Relaxed structures: Immm CsS(010) on I-42d CuInS2(101)

3 cells of CsS(010) on 4 of CuInS2(101), with [101] along [1-3-1]; the film is strained by +1.7% and −2.1% in the plane and −0.1% along its normal. The learned potential PET-MAD placed the film on the substrate, for up to three pairs of terminations. DFT then relaxed up to 6 Å on each side of the interface, with the rest of the substrate held and the rest of the film rigid, and the same atoms of each slab alone.

The interface (30 Cs, 40 Cu, 40 In and 110 S atoms), relaxed in r2SCAN+rVV10:
220
Lattice="8.2456 6.1944 0 -5.4971 12.3887 0 0 0 56" pbc="T T F"
S 1.465 2.058 6.964
S -1.284 8.253 6.964
S 4.213 8.253 6.964
S 1.465 14.447 6.964
Cu -0.006 0.662 7.601
Cu -2.755 6.857 7.601
Cu 2.743 6.857 7.601
Cu -0.006 13.051 7.601
Cu 0.31 3.42 8.252
Cu -2.439 9.614 8.252
Cu 3.058 9.614 8.252
Cu 0.31 15.809 8.252
S 1.242 5.568 8.431
S 6.739 5.568 8.431
S -1.507 11.762 8.431
S 3.99 11.762 8.431
In -0.104 7.635 9.012
In 5.393 7.635 9.012
In -2.853 13.829 9.012
In 2.645 13.829 9.012
S -1.273 3.237 9.796
S 4.224 3.237 9.796
S -4.022 9.432 9.796
S 1.475 9.432 9.796
In 2.75 5.154 10.38
In 0.001 11.348 10.38
In 5.498 11.348 10.38
In 2.75 17.543 10.38
S -1.354 7.053 11.119
S 4.143 7.053 11.119
S -4.103 13.248 11.119
S 1.394 13.248 11.119
Cu 0.013 2.629 11.602
Cu -2.736 8.823 11.602
Cu 2.761 8.823 11.602
Cu 0.013 15.018 11.602
S 1.215 4.486 12.214
S -1.534 10.68 12.214
S 3.963 10.68 12.214
S 1.215 16.874 12.214
Cu 0 6.339 12.83
Cu 5.497 6.339 12.83
Cu -2.749 12.533 12.83
Cu 2.748 12.533 12.83
S 1.374 8.122 13.303
S 6.871 8.122 13.303
S -1.374 14.316 13.303
S 4.123 14.316 13.303
In 2.748 3.852 14.061
In 0 10.046 14.061
In 5.497 10.046 14.061
In 2.748 16.24 14.061
S -1.215 5.705 14.677
S 4.282 5.705 14.677
S -3.963 11.899 14.677
S 1.534 11.899 14.677
In 0 1.364 15.293
In -2.748 7.559 15.293
In 2.748 7.559 15.293
In 0 13.753 15.293
S 1.374 3.289 16.052
S -1.374 9.483 16.052
S 4.123 9.483 16.052
S 1.374 15.677 16.052
Cu 0 5.071 16.524
Cu 5.497 5.071 16.524
Cu -2.749 11.266 16.524
Cu 2.748 11.266 16.524
S 1.215 6.925 17.14
S 6.712 6.925 17.14
S -1.534 13.119 17.14
S 3.963 13.119 17.14
Cu 2.748 2.584 17.756
Cu 0 8.778 17.756
Cu 5.497 8.778 17.756
Cu 2.748 14.973 17.756
S -1.374 4.367 18.229
S 4.123 4.367 18.229
S -4.123 10.561 18.229
S 1.374 10.561 18.229
In 0 0.097 18.988
In -2.748 6.291 18.988
In 2.748 6.291 18.988
In 0 12.485 18.988
S 1.534 1.95 19.603
S -1.215 8.144 19.603
S 4.282 8.144 19.603
S 1.534 14.339 19.603
In 0 3.803 20.219
In -2.748 9.998 20.219
In 2.748 9.998 20.219
In 0 16.192 20.219
S 1.374 5.728 20.978
S 6.871 5.728 20.978
S -1.374 11.922 20.978
S 4.123 11.922 20.978
Cu 0 7.51 21.451
Cu 5.497 7.51 21.451
Cu -2.749 13.705 21.451
Cu 2.748 13.705 21.451
S 3.963 3.17 22.067
S 1.215 9.364 22.067
S 6.712 9.364 22.067
S 3.963 15.558 22.067
Cu 2.748 5.023 22.682
Cu 0 11.217 22.682
Cu 5.497 11.217 22.682
Cu 2.748 17.412 22.682
S -1.374 6.806 23.155
S 4.123 6.806 23.155
S -4.123 13 23.155
S 1.374 13 23.155
In 0 2.536 23.914
In -2.748 8.73 23.914
In 2.749 8.73 23.914
In 0 14.924 23.914
S 1.534 4.389 24.53
S -1.215 10.584 24.53
S 4.282 10.584 24.53
S 1.534 16.778 24.53
In 0 6.243 25.145
In 5.497 6.243 25.145
In -2.749 12.437 25.145
In 2.748 12.437 25.145
S 1.374 8.168 25.904
S 6.821 8.185 25.876
S -1.362 14.367 25.918
S 4.116 14.366 25.9
Cu 2.758 3.777 26.413
Cu -0.035 9.93 26.418
Cu 5.456 9.959 26.405
Cu 2.71 16.113 26.409
S 1.19 11.816 26.948
S -1.574 5.62 26.981
S 3.991 5.62 27.026
S -4.306 11.801 26.956
Cu -0.126 1.176 27.576
Cu -2.788 7.471 27.626
Cu 2.734 7.476 27.632
Cu 0.052 13.706 27.646
S 1.149 3.066 27.905
S -1.37 9.204 28.146
S 4.089 9.284 28.116
S 1.453 15.434 28.22
In -2.754 11.157 28.776
In 2.726 11.264 28.814
In -0.104 5.034 28.885
In 5.602 5.038 28.859
In 3.146 2.645 29.155
S 1.478 6.838 29.44
S 7.012 6.893 29.509
S -1.176 12.968 29.457
S 4.298 13.042 29.495
In 5.438 8.705 30.117
In 0.025 8.69 30.189
In 2.93 14.968 30.25
S 4.05 4.293 30.648
S 1.306 10.727 30.706
S -4.06 10.843 30.787
S -1.131 4.17 30.934
S 3.989 8.264 32.118
S -1.381 8.468 32.373
Cs 1.624 5.739 32.586
Cs -0.151 1.073 32.699
Cs -1.431 11.908 32.716
S 2.615 14.937 32.748
Cs 4.716 12.059 32.839
S 4.824 6.9 33.471
S 1.6 13.398 33.718
Cs -0.374 15.943 33.69
Cs 1.596 9.912 33.791
S -0.756 7.549 34.172
S 0.285 1.964 36.067
S 3.859 10.306 36.096
S -0.774 12.293 36.079
Cs -1.24 5.01 36.892
Cs 5.266 7.384 36.913
Cs -3.887 11.32 37.037
Cs 2.414 13.209 37.043
Cs 0.631 9.309 37.249
Cs 3.315 2.805 37.297
S 0.178 1.967 38.188
S 3.843 10.226 38.188
S -0.738 12.291 38.188
S 4.304 5.064 39.742
S -0.277 7.129 39.742
S 3.388 15.388 39.742
Cs 1.143 4.146 40.796
Cs 7.463 5.978 40.796
Cs 2.882 8.043 40.796
Cs -1.699 10.108 40.796
Cs 4.808 12.405 40.796
Cs 0.227 14.47 40.796
S 4.301 5.064 41.848
S -0.28 7.129 41.848
S 3.385 15.388 41.848
S 0.181 1.967 43.403
S 3.846 10.226 43.403
S -0.735 12.291 43.403
Cs 3.344 2.867 44.412
Cs -1.237 4.932 44.412
Cs 5.269 7.256 44.408
Cs 0.688 9.32 44.408
Cs -3.893 11.385 44.408
Cs 2.428 13.191 44.412
S 0.179 1.964 45.521
S 3.843 10.223 45.521
S -0.737 12.288 45.521
S 4.304 5.053 46.895
S -0.277 7.118 46.895
S 3.388 15.377 46.895
Cs 1.179 4.226 48.098
Cs 7.439 5.888 48.084
Cs 2.858 7.953 48.084
Cs -1.723 10.018 48.084
Cs 4.844 12.485 48.098
Cs 0.263 14.55 48.098
S 4.309 5.064 49.015
S -0.272 7.129 49.015
S 3.393 15.388 49.015

The strained slab of Immm CsS(010) alone (30 Cs and 30 S atoms), relaxed in r2SCAN+rVV10:
60
Lattice="8.2456 6.1944 0 -5.4971 12.3887 0 0 0 30.24" pbc="T T F"
S 4.271 5.038 6.875
S -0.309 7.108 6.873
S 3.354 15.362 6.874
Cs 1.14 4.209 7.827
Cs 7.399 5.864 7.837
Cs 2.821 7.932 7.832
Cs -1.764 9.998 7.834
Cs 4.808 12.464 7.823
Cs 0.224 14.529 7.826
S 4.267 5.034 8.992
S -0.312 7.102 8.99
S 3.352 15.355 8.991
S 0.148 1.94 10.396
S 3.814 10.201 10.396
S -0.768 12.265 10.396
Cs 3.313 2.849 11.506
Cs -1.267 4.914 11.505
Cs 5.231 7.228 11.506
Cs 0.651 9.294 11.506
Cs -3.93 11.356 11.506
Cs 2.396 13.173 11.507
S 0.148 1.943 12.513
S 3.813 10.202 12.513
S -0.768 12.267 12.513
S 4.274 5.04 14.067
S -0.307 7.105 14.067
S 3.358 15.364 14.067
Cs 1.113 4.121 15.121
Cs 7.433 5.954 15.121
Cs 2.852 8.018 15.121
Cs -1.729 10.083 15.121
Cs 4.778 12.38 15.121
Cs 0.197 14.445 15.121
S 4.271 5.04 16.173
S -0.31 7.105 16.173
S 3.355 15.364 16.173
S 0.151 1.943 17.728
S 3.816 10.202 17.728
S -0.765 12.267 17.728
Cs 3.314 2.843 18.737
Cs -1.267 4.908 18.737
Cs 5.239 7.231 18.734
Cs 0.659 9.296 18.734
Cs -3.922 11.361 18.734
Cs 2.398 13.167 18.737
S 0.149 1.94 19.846
S 3.814 10.199 19.846
S -0.767 12.264 19.846
S 4.274 5.029 21.22
S -0.307 7.093 21.22
S 3.358 15.352 21.22
Cs 1.15 4.202 22.423
Cs 7.409 5.864 22.409
Cs 2.828 7.928 22.409
Cs -1.753 9.993 22.409
Cs 4.814 12.461 22.423
Cs 0.234 14.526 22.423
S 4.279 5.04 23.34
S -0.301 7.104 23.34
S 3.363 15.364 23.34

The interface (30 Cs, 40 Cu, 40 In and 110 S atoms), relaxed in r2SCAN+rVV10:
220
Lattice="8.2456 6.1944 0 -5.4971 12.3887 0 0 0 56" pbc="T T F"
S 1.353 5.666 7.036
S 6.85 5.666 7.036
S -1.396 11.86 7.036
S 4.101 11.86 7.036
S -1.138 3.288 8.237
S 4.359 3.288 8.237
S -3.886 9.483 8.237
S 1.611 9.483 8.237
In 0.39 7.411 8.32
In 5.887 7.411 8.32
In -2.358 13.606 8.32
In 3.139 13.605 8.32
In 2.766 5.019 8.901
In 0.017 11.214 8.901
In 5.514 11.214 8.901
In 2.766 17.408 8.901
S -1.483 7.021 9.818
S 4.014 7.021 9.818
S -4.232 13.215 9.818
S 1.265 13.215 9.818
Cu -0.103 2.672 10.176
Cu -2.851 8.867 10.176
Cu 2.646 8.867 10.176
Cu -0.103 15.061 10.176
S 1.237 4.461 10.82
S -1.512 10.655 10.82
S 3.985 10.655 10.82
S 1.237 16.85 10.82
Cu 0.018 6.309 11.422
Cu 5.515 6.309 11.422
Cu -2.73 12.504 11.422
Cu 2.767 12.504 11.422
S 1.36 8.117 11.932
S 6.858 8.117 11.932
S -1.388 14.311 11.932
S 4.109 14.311 11.932
In 2.748 3.852 12.68
In 0 10.046 12.68
In 5.497 10.046 12.68
In 2.748 16.24 12.68
S -1.215 5.705 13.296
S 4.282 5.705 13.296
S -3.963 11.899 13.296
S 1.534 11.899 13.296
In 0 1.364 13.912
In -2.748 7.559 13.912
In 2.748 7.559 13.912
In 0 13.753 13.912
S 1.374 3.289 14.67
S -1.374 9.483 14.67
S 4.123 9.483 14.67
S 1.374 15.677 14.67
Cu 0 5.071 15.143
Cu 5.497 5.071 15.143
Cu -2.749 11.266 15.143
Cu 2.748 11.266 15.143
S 1.215 6.925 15.759
S 6.712 6.925 15.759
S -1.534 13.119 15.759
S 3.963 13.119 15.759
Cu 2.748 2.584 16.375
Cu 0 8.778 16.375
Cu 5.497 8.778 16.375
Cu 2.748 14.973 16.375
S -1.374 4.367 16.848
S 4.123 4.367 16.848
S -4.123 10.561 16.848
S 1.374 10.561 16.848
In 0 0.097 17.606
In -2.748 6.291 17.606
In 2.748 6.291 17.606
In 0 12.485 17.606
S 1.534 1.95 18.222
S -1.215 8.144 18.222
S 4.282 8.144 18.222
S 1.534 14.339 18.222
In 0 3.803 18.838
In -2.748 9.998 18.838
In 2.748 9.998 18.838
In 0 16.192 18.838
S 1.374 5.728 19.597
S 6.871 5.728 19.597
S -1.374 11.922 19.597
S 4.123 11.922 19.597
Cu 0 7.51 20.069
Cu 5.497 7.51 20.069
Cu -2.749 13.705 20.069
Cu 2.748 13.705 20.069
S 3.963 3.17 20.685
S 1.215 9.364 20.685
S 6.712 9.364 20.685
S 3.963 15.558 20.685
Cu 2.748 5.023 21.301
Cu 0 11.217 21.301
Cu 5.497 11.217 21.301
Cu 2.748 17.412 21.301
S -1.374 6.806 21.774
S 4.123 6.806 21.774
S -4.123 13 21.774
S 1.374 13 21.774
In 0 2.536 22.533
In -2.748 8.73 22.533
In 2.749 8.73 22.533
In 0 14.924 22.533
S 1.534 4.389 23.148
S -1.215 10.584 23.148
S 4.282 10.584 23.148
S 1.534 16.778 23.148
In 0 6.243 23.764
In 5.497 6.243 23.764
In -2.749 12.437 23.764
In 2.748 12.437 23.764
S 1.374 8.167 24.523
S 6.871 8.167 24.523
S -1.374 14.361 24.523
S 4.123 14.361 24.523
Cu 2.748 3.755 24.996
Cu 0 9.95 24.996
Cu 5.497 9.95 24.996
Cu 2.748 16.144 24.996
S -1.534 5.609 25.611
S 3.963 5.609 25.611
S -4.282 11.803 25.611
S 1.215 11.803 25.611
Cu 0.007 1.276 26.227
Cu 2.771 7.482 26.218
Cu 0.008 13.656 26.212
Cu -2.755 7.458 26.25
S 1.361 3.071 26.682
S -1.342 9.225 26.705
S 4.151 9.246 26.729
S 1.355 15.454 26.663
In -2.727 11.141 27.412
In 2.817 11.204 27.424
In 5.442 4.931 27.494
In -0.049 4.95 27.49
S 1.506 6.825 28.03
S 6.887 6.887 27.986
S -1.267 13.04 28.015
S 4.353 13.022 28.156
In 2.688 2.498 28.706
In 0.033 8.692 28.734
In 2.649 14.772 28.669
In 5.423 8.738 28.839
Cu 0.273 0.291 29.367
S -4.276 10.64 29.354
S 1.444 10.634 29.446
Cu 0.402 12.613 29.396
S 4.075 4.425 29.536
S -1.389 4.491 29.535
Cu 3.055 6.443 29.57
Cu -2.736 6.399 30.208
Cu -2.711 9.447 30.161
S 1.324 1.777 30.558
S 1.298 14.252 30.591
S -1.231 8.066 30.735
S 4.022 8.064 30.745
Cu 3.248 10.155 30.812
Cu 0.264 3.688 30.893
Cu -0.594 15.318 30.991
S 3.889 12.079 31.729
S 0.526 5.135 32.529
S -1.388 14.594 32.933
Cs 0.643 11.788 32.994
Cs 3.215 15.502 33.035
Cs 5.861 9.59 33.207
Cs 3.818 5.522 33.293
Cs 1.018 1.432 33.676
Cs -1.135 7.454 33.943
S 4.007 12.238 33.869
S 0.099 15.027 34.374
S 0.66 4.596 34.584
S 4.905 7.676 36.019
S 0.222 9.764 36.026
S -4.37 11.565 36.043
Cs 3.402 10.653 36.928
Cs -1.173 12.795 36.89
Cs 1.726 6.783 37.088
Cs 0.7 17.04 37.071
Cs -0.24 2.382 37.183
Cs -2.892 8.816 37.219
S 4.848 7.664 38.136
S 0.268 9.729 38.136
S -4.313 11.793 38.136
S 0.729 4.567 39.69
S 4.393 12.826 39.69
S -0.188 14.891 39.69
Cs 3.888 5.481 40.744
Cs -0.693 7.545 40.744
Cs 5.813 9.843 40.744
Cs 1.232 11.907 40.744
Cs -3.348 13.972 40.744
Cs 2.972 15.805 40.744
S 0.726 4.567 41.796
S 4.39 12.826 41.796
S -0.191 14.891 41.796
S 4.851 7.664 43.351
S 0.27 9.729 43.351
S -4.31 11.794 43.351
Cs -0.231 2.37 44.36
Cs 1.694 6.758 44.356
Cs -2.887 8.823 44.356
Cs 3.434 10.629 44.36
Cs -1.147 12.694 44.36
Cs 0.778 17.082 44.356
S 4.849 7.661 45.469
S 0.268 9.726 45.469
S -4.313 11.791 45.469
S 0.728 4.555 46.843
S 4.393 12.815 46.843
S -0.188 14.879 46.843
Cs 2.185 1.664 48.046
Cs 3.864 5.391 48.032
Cs -0.717 7.455 48.032
Cs 5.85 9.923 48.046
Cs 1.269 11.988 48.046
Cs 2.947 15.714 48.032
S 0.734 4.567 48.963
S 4.399 12.826 48.963
S -0.182 14.891 48.963
